Relaxed structures from a DFT study of an O vacancy near the interface of orthorhombic Hf0.5Zr0.5O2(100) on amorphous SiO2

They can include metastable forms and reference structures, such as a clean host or a free molecule. Learned potentials proposed many of the starting structures, and made any amorphous part.

A periodic cell (Hf50O347Si74Zr50), relaxed in HSE06:
521
Lattice="11.3553 11.343 0 -11.2586 11.343 0 0 0 25.8547" pbc="T T T"
O -1.596 7.964 0.021
O -1.562 19.31 0.03
O 2.984 5.846 0.119
O -0.119 10.245 0.054
O -0.038 21.576 0.065
O -6.34 7.64 0.239
O -4.528 12.39 0.176
O 6.788 12.4 0.176
O 2.937 17.334 0.156
O 0.384 6.771 0.322
O 4.992 7.581 0.262
O -4.025 8.842 0.253
O 7.283 8.84 0.263
O 9.364 13.218 0.284
O -1.975 13.271 0.295
O 0.407 18.116 0.318
O -8.828 10.925 0.371
O 2.443 10.88 0.375
O 4.963 15.483 0.404
Zr -2.191 4.121 0.957
Hf 1.1 4.953 0.966
Hf 3.568 9.239 1.047
Zr -8.832 13.183 0.958
Zr 2.458 13.155 0.976
Zr -2.149 15.468 0.968
Hf 1.153 16.312 0.967
Hf -7.737 9.288 1.058
Zr -0.01 8.587 1.211
Zr 0.042 19.919 1.22
Zr 4.694 5.708 1.324
Zr -4.475 10.683 1.29
Zr 6.835 10.682 1.283
Zr 4.699 17.179 1.308
Hf -3.074 7.391 1.403
Hf 10.517 11.939 1.441
Hf -0.811 11.951 1.44
Hf -5.343 14.143 1.363
Hf 5.967 14.129 1.368
Hf -3.029 18.736 1.413
O -0.396 3.706 1.846
O 8.791 10.745 1.758
O -2.519 10.758 1.753
O -7.006 12.979 1.784
O 4.291 12.976 1.792
O -4.711 6.207 1.876
O 1.854 8.447 1.89
O -0.357 15.067 1.857
O -4.654 17.529 1.877
O 1.917 19.806 1.89
O -5.998 10.09 2.405
O 5.333 10.114 2.423
O -3.591 14.672 2.438
O 7.738 14.679 2.435
O 0.931 1.096 2.461
O 2.007 3.419 2.452
O 0.961 12.44 2.46
O 2.057 14.743 2.453
O -2.416 5.614 2.591
O -1.403 7.933 2.566
O 3.235 16.926 2.65
O -2.366 16.951 2.598
O -1.356 19.273 2.574
O 3.21 5.614 2.659
O -7.148 7.912 2.664
O 4.127 8.001 2.715
O -0.282 10.237 2.693
O 6.528 12.384 2.748
O -0.23 21.573 2.698
O -4.789 12.363 2.763
O 0.704 6.148 2.941
O -5.991 15.437 2.948
O 0.751 17.51 2.937
O -3.822 8.706 2.952
O 7.486 8.689 2.964
O -8.293 10.76 3.032
O 3.009 10.793 3.042
O 5.339 15.408 2.998
O -1.514 1.63 3.104
O -1.475 12.984 3.103
Zr 0.249 2.85 3.623
Zr 2.423 7.341 3.629
Zr -6.667 11.863 3.618
Zr 4.645 11.864 3.62
Zr 0.299 14.197 3.625
Zr 2.473 18.675 3.621
Zr -4.246 5.125 3.657
Zr -2.04 9.7 3.729
Zr 9.264 9.701 3.729
Zr -4.199 16.477 3.666
Hf 3.414 4.099 4.021
Hf -0.997 6.304 4.021
Hf -5.655 8.6 3.965
Hf 5.648 8.612 3.976
Hf -10.049 10.889 3.985
Hf 1.255 10.892 3.989
Hf -3.315 13.16 4.027
Hf 7.999 13.163 4.024
Hf 3.477 15.428 4.022
Hf -0.951 17.651 4.028
O -0.96 4.251 4.526
O -5.466 6.547 4.477
O 5.837 6.551 4.474
O 1.261 8.812 4.51
O -3.194 11.112 4.537
O 8.108 11.113 4.534
O -7.737 13.355 4.465
O 3.569 13.351 4.479
O -0.907 15.599 4.532
O 1.312 20.147 4.507
O 0.517 1.29 5.029
O -6.234 10.354 5.027
O 5.065 10.361 5.041
O 0.561 12.635 5.03
O 2.757 5.827 5.125
O -1.729 8.103 5.057
O -3.961 14.912 5.056
O 7.353 14.912 5.059
O 2.811 17.167 5.118
O -1.68 19.445 5.061
O 1.684 3.561 5.234
O -2.828 5.833 5.225
O 1.733 14.902 5.237
O -2.781 17.177 5.227
O -7.35 8.089 5.267
O 3.963 8.086 5.294
O -0.589 10.387 5.278
O 6.255 12.647 5.349
O -0.537 21.728 5.276
O -5.054 12.645 5.353
O 0.195 6.548 5.716
O -4.329 8.835 5.663
O 6.98 8.843 5.674
O -8.818 11.107 5.711
O 2.476 11.104 5.725
O -6.558 15.622 5.695
O 4.745 15.622 5.711
O 0.247 17.889 5.717
O -2.079 13.384 5.754
O 9.232 13.382 5.753
Zr -2.197 4.091 6.302
Zr 4.579 6.353 6.291
Zr 0.079 8.643 6.274
Zr -4.447 10.895 6.29
Zr 6.859 10.9 6.295
Zr -8.946 13.153 6.283
Zr 2.361 13.151 6.289
Zr -2.147 15.434 6.304
Zr 4.628 17.697 6.284
Zr 0.13 19.984 6.272
Hf -3.182 7.438 6.592
Hf -7.652 9.692 6.612
Hf 3.652 9.694 6.622
Hf -0.893 11.987 6.614
Hf 10.417 11.986 6.612
Hf -3.133 18.785 6.596
Hf 1.365 5.149 6.661
Hf -5.401 14.236 6.665
Hf 5.908 14.235 6.666
Hf 1.416 16.489 6.66
O -4.879 6.258 7.114
O 1.922 8.586 7.141
O -4.829 17.605 7.114
O 1.975 19.93 7.136
O -0.361 4.004 7.173
O -2.629 10.862 7.186
O 8.68 10.861 7.185
O -7.125 13.114 7.192
O 4.184 13.111 7.198
O -0.313 15.348 7.176
O 0.829 1.151 7.59
O -1.412 7.973 7.641
O 0.873 12.495 7.595
O -1.361 19.317 7.642
O 3.147 5.679 7.691
O -5.899 10.254 7.65
O 5.409 10.254 7.66
O -3.633 14.797 7.716
O 7.675 14.795 7.718
O 3.196 17.023 7.688
O -2.533 5.708 7.843
O -0.273 10.235 7.83
O -2.483 17.051 7.844
O -0.222 21.577 7.827
O 1.989 3.414 7.938
O -7.034 8 7.869
O 4.269 8.002 7.883
O 2.037 14.756 7.942
O -4.739 12.525 7.989
O 6.57 12.523 7.99
O 0.761 6.292 8.339
O -3.784 8.595 8.318
O 7.526 8.594 8.324
O 0.811 17.636 8.337
O -1.53 1.781 8.42
O -8.233 10.846 8.366
O 3.073 10.848 8.376
O -1.484 13.126 8.42
O -6.013 15.333 8.412
O 5.295 15.328 8.418
Zr 0.181 2.901 8.948
Zr -4.365 5.238 8.913
Zr 2.502 7.451 8.884
Zr -2.081 9.755 8.886
Zr 9.229 9.756 8.886
Zr -4.314 16.582 8.913
Zr 2.553 18.792 8.879
Zr -6.514 12 8.961
Zr 4.794 12.001 8.967
Zr 0.23 14.243 8.951
Hf -10.081 10.839 9.144
Hf 1.223 10.841 9.148
Hf -1.094 6.437 9.18
Hf -1.043 17.78 9.18
Hf 3.428 4.056 9.349
Hf -5.599 8.725 9.287
Hf 5.709 8.726 9.291
Hf -3.323 13.288 9.352
Hf 7.985 13.289 9.353
Hf 3.477 15.398 9.353
O -5.596 6.633 9.684
O 5.714 6.633 9.686
O 1.22 8.791 9.657
O 1.269 20.131 9.653
O -0.984 4.377 9.827
O -0.932 15.72 9.83
O -2.996 11.3 9.977
O 8.315 11.301 9.979
O -7.713 13.333 9.995
O 3.594 13.333 10.002
O 0.651 1.235 10.096
O 0.696 12.579 10.102
O -1.698 8.177 10.23
O -6.131 10.489 10.241
O 5.173 10.489 10.249
O -1.648 19.52 10.23
O 2.739 5.847 10.253
O 2.786 17.19 10.253
O -2.886 5.993 10.4
O -0.585 10.399 10.364
O -3.947 15.07 10.406
O 7.359 15.071 10.408
O -2.836 17.336 10.398
O -0.535 21.742 10.361
O -7.408 8.223 10.546
O 1.613 3.562 10.625
O 3.901 8.221 10.552
O -5.055 12.819 10.635
O 6.253 12.818 10.636
O 1.662 14.905 10.632
O -4.276 8.983 10.936
O 7.031 8.985 10.941
O 0.016 6.578 11.008
O -6.586 15.672 11.043
O 4.719 15.675 11.047
O 0.065 17.92 11.009
O -2.14 2.237 11.14
O -9.032 10.866 11.114
O 2.274 10.868 11.119
O -2.091 13.578 11.14
Zr 4.464 6.426 11.445
Zr 0.131 8.687 11.445
Zr 4.509 17.771 11.444
Zr 0.181 20.031 11.443
Zr -2.26 4.301 11.492
Zr -9.079 12.912 11.509
Zr 2.227 12.913 11.516
Zr -2.21 15.642 11.491
Zr -4.565 10.987 11.682
Zr 6.741 10.988 11.687
Hf -1.276 11.775 11.666
Hf 10.028 11.774 11.662
Hf 1.234 5.285 11.848
Hf -3.069 7.583 11.831
Hf -3.02 18.925 11.83
Hf 1.28 16.627 11.853
O -4.918 6.41 12.15
Hf -5.349 14.411 12.107
Hf 5.955 14.412 12.11
O 6.391 6.406 12.151
O 1.82 8.265 12.286
Hf -7.955 9.526 12.312
Hf 3.355 9.524 12.309
O 1.869 19.61 12.287
O -0.44 4.012 12.513
O -0.394 15.353 12.523
O 0.271 1.504 12.592
O -2.853 11.151 12.596
O 8.454 11.153 12.598
O 0.32 12.847 12.599
O 3.008 5.837 12.825
O 3.053 17.184 12.827
O -1.414 8.209 12.88
O -0.345 10.353 12.944
O -1.363 19.551 12.877
O -0.297 21.697 12.938
O -2.525 5.831 12.988
O -7.796 12.351 12.966
O 3.509 12.356 12.973
O -2.474 17.173 12.983
O -6.14 10.418 13.078
O 5.165 10.419 13.082
O -5.181 12.635 13.136
O 6.124 12.636 13.138
O -6.686 7.768 13.176
O 4.625 7.764 13.177
O -3.803 15.181 13.222
O 7.5 15.183 13.225
O 1.892 3.291 13.267
O 1.937 14.636 13.28
Si 0.28 2.886 13.405
Si 0.326 14.227 13.416
O -4.014 8.318 13.522
O 7.296 8.314 13.523
Si -5.195 7.272 13.563
Si 6.115 7.267 13.565
O -6.73 14.779 13.565
O 4.576 14.783 13.569
O 0.805 5.867 13.768
Si -6.473 11.871 13.779
Si 4.833 11.872 13.783
O 0.852 17.213 13.772
Si -0.97 9.3 14.02
Si -0.923 20.646 14.015
Si -3.494 5.184 14.141
Si -3.44 16.525 14.137
O -8.595 9.88 14.178
O 2.713 9.876 14.175
Si 2.28 6.139 14.316
Si 2.327 17.489 14.319
Si 3.163 3.523 14.378
Si 3.212 14.872 14.385
O -4.816 6.056 14.607
O -4.761 17.394 14.608
O 0.31 8.743 14.813
O 0.356 20.093 14.815
O -0.271 2.682 14.858
O -0.229 14.013 14.868
O -2.096 9.609 15.138
O 9.204 9.611 15.129
O 2.894 4.902 15.165
O 2.535 7.455 15.188
Si 1.88 8.942 15.175
O 2.945 16.254 15.168
O 2.578 18.806 15.193
Si 1.924 20.293 15.18
O -6.507 12.022 15.405
O 4.801 12.025 15.41
O -2.622 5.002 15.485
O -8.398 13.709 15.473
O 2.915 13.719 15.486
O -2.558 16.344 15.474
O -10.904 11.643 15.985
O 0.405 11.636 16
Si -0.247 1.776 16.193
Si -0.206 13.107 16.205
Si -7.164 13.177 16.365
Si 4.15 13.182 16.373
O -1.735 18.705 16.448
O -1.79 7.358 16.456
O -6.204 14.49 16.532
O 5.116 14.489 16.546
Si -2.083 8.947 16.632
O -1.756 12.916 16.613
O 9.558 12.936 16.598
Si -2.042 20.292 16.622
Si -1.906 5.773 16.728
O 1.795 9.552 16.692
Si -1.849 17.119 16.718
O 1.832 20.907 16.697
O -0.512 5.016 17.053
O -0.459 16.36 17.057
Si 0.593 21.844 17.149
Si 0.561 10.487 17.156
O 0.545 2.644 17.301
O 0.58 13.978 17.315
O -3.772 14.405 17.331
O 7.794 9.147 17.423
O -3.506 9.15 17.433
O -0.84 9.674 17.396
O 7.544 14.399 17.357
O -0.808 21.031 17.388
Si -5.232 14.918 17.749
Si 6.083 14.913 17.768
O -7.594 12.743 17.872
O 3.717 12.744 17.878
Si -2.566 13.509 17.872
Si 8.76 13.505 17.876
Si -0.22 3.816 18.115
O -2.686 5.567 18.111
Si -0.183 15.157 18.121
O -5.178 16.496 18.135
O -2.642 16.914 18.092
O 6.136 16.49 18.157
O -10.469 11.334 18.509
O 0.887 11.301 18.519
O -1.559 3.095 18.709
O -3.177 12.288 18.718
O 8.179 12.262 18.706
O -1.532 14.445 18.705
Si -4.224 8.909 18.896
Si 7.09 8.91 18.893
Si -3.979 5.803 19.01
O -5.718 14.093 19.047
Si -3.936 17.147 18.987
O 5.595 14.083 19.062
O -5.838 9.049 19.184
O 5.482 9.067 19.193
O 0.671 4.333 19.329
O -3.994 7.374 19.296
O 7.306 7.372 19.284
Si -7.02 13.188 19.341
O 0.704 15.664 19.344
Si 4.288 13.183 19.35
O 1.287 6.895 19.696
O 1.348 18.217 19.694
O -3.516 9.949 19.909
O 7.822 9.934 19.906
Si 0.332 10.927 19.989
Si -2.796 11.386 19.996
Si 8.519 11.381 20.01
O 0.627 20.687 20.032
Si 0.377 22.263 19.986
O 0.584 9.357 20.112
O -1.225 11.206 20.077
O -6.568 11.872 20.134
O 4.736 11.865 20.142
O 10.088 11.216 20.17
O -3.853 5.054 20.427
Si 1.177 5.427 20.369
O -8.21 8.701 20.424
O 3.113 8.697 20.419
O -7.971 13.995 20.392
O 3.337 13.989 20.401
O -3.804 16.387 20.397
Si 1.21 16.759 20.383
Si 1.578 8.214 20.591
Si -6.605 8.781 20.611
Si 4.715 8.788 20.617
Si 1.609 19.556 20.567
O 2.653 5.091 20.897
O 2.67 16.41 20.941
O -10.222 11.718 21.148
O 1.025 11.772 21.159
O 5.12 15.684 21.243
O -3.225 12.184 21.308
O 8.018 12.193 21.285
O -6.174 15.672 21.252
Si 3.563 3.893 21.433
O -6.094 7.44 21.362
O 5.237 7.446 21.361
Si 3.609 15.224 21.45
O 0.216 5.502 21.674
O -6.23 9.932 21.69
O 5.071 9.935 21.708
Si -6.561 11.499 21.713
Si 4.726 11.5 21.723
Si -4.658 15.938 21.686
Si 6.629 15.945 21.705
O 0.231 16.863 21.672
O 1.12 7.907 22.117
O 1.103 19.284 22.086
O -4.001 14.581 22.234
O 7.277 14.583 22.258
O 3.3 11.744 22.383
O -7.97 11.751 22.403
Si -3.997 12.99 22.433
Si 7.279 12.99 22.44
O -5.492 12.395 22.526
O 5.781 12.402 22.549
Si -9.548 11.948 22.58
Si 1.73 11.973 22.582
O -4.794 5.757 22.839
Si 0.498 6.591 22.848
O -4.706 17.096 22.819
Si 0.505 17.966 22.835
Si -5.824 7.009 22.902
Si 5.515 6.999 22.894
O 3.32 3.662 23.023
O 3.4 14.979 23.044
O 1.387 2.076 23.17
O 1.426 13.446 23.18
O 4.145 6.618 23.643
O -0.859 6.752 23.701
O -10.055 10.877 23.694
O 1.224 10.895 23.692
O 4.157 18.011 23.661
O -0.848 18.104 23.7
O -5.118 8.205 23.758
O 6.2 8.187 23.772
O 8.125 12.731 23.798
O -3.177 12.758 23.81
O 1.66 6.16 23.868
O 1.679 17.567 23.852
Si 2.479 2.831 24.136
Si 2.539 14.166 24.155
Si 2.896 6.849 24.673
Si 2.894 18.277 24.669
O -7.918 13.115 24.983
O 3.336 13.052 24.991
O 2.719 8.367 25.192
O 2.741 19.804 25.17
Si -1.086 6.431 25.289
Si 5.897 8.625 25.282
Si -5.408 8.666 25.261
Si -10.15 11.072 25.28
Si 1.134 11.078 25.279
Si 7.981 13.236 25.299
Si -3.36 13.255 25.307
Si -1.056 17.776 25.289
O 1.815 3.542 25.488
O -0.614 4.793 25.549
O 1.913 14.902 25.515
O -0.574 16.135 25.55
O -6.08 10.088 25.644
O 5.212 10.048 25.655
O -3.903 14.747 25.668
O 7.499 14.738 25.658
O 0.6 1.192 25.792
O -2.647 5.891 25.831
O 0.631 12.543 25.798
O -2.612 17.229 25.834
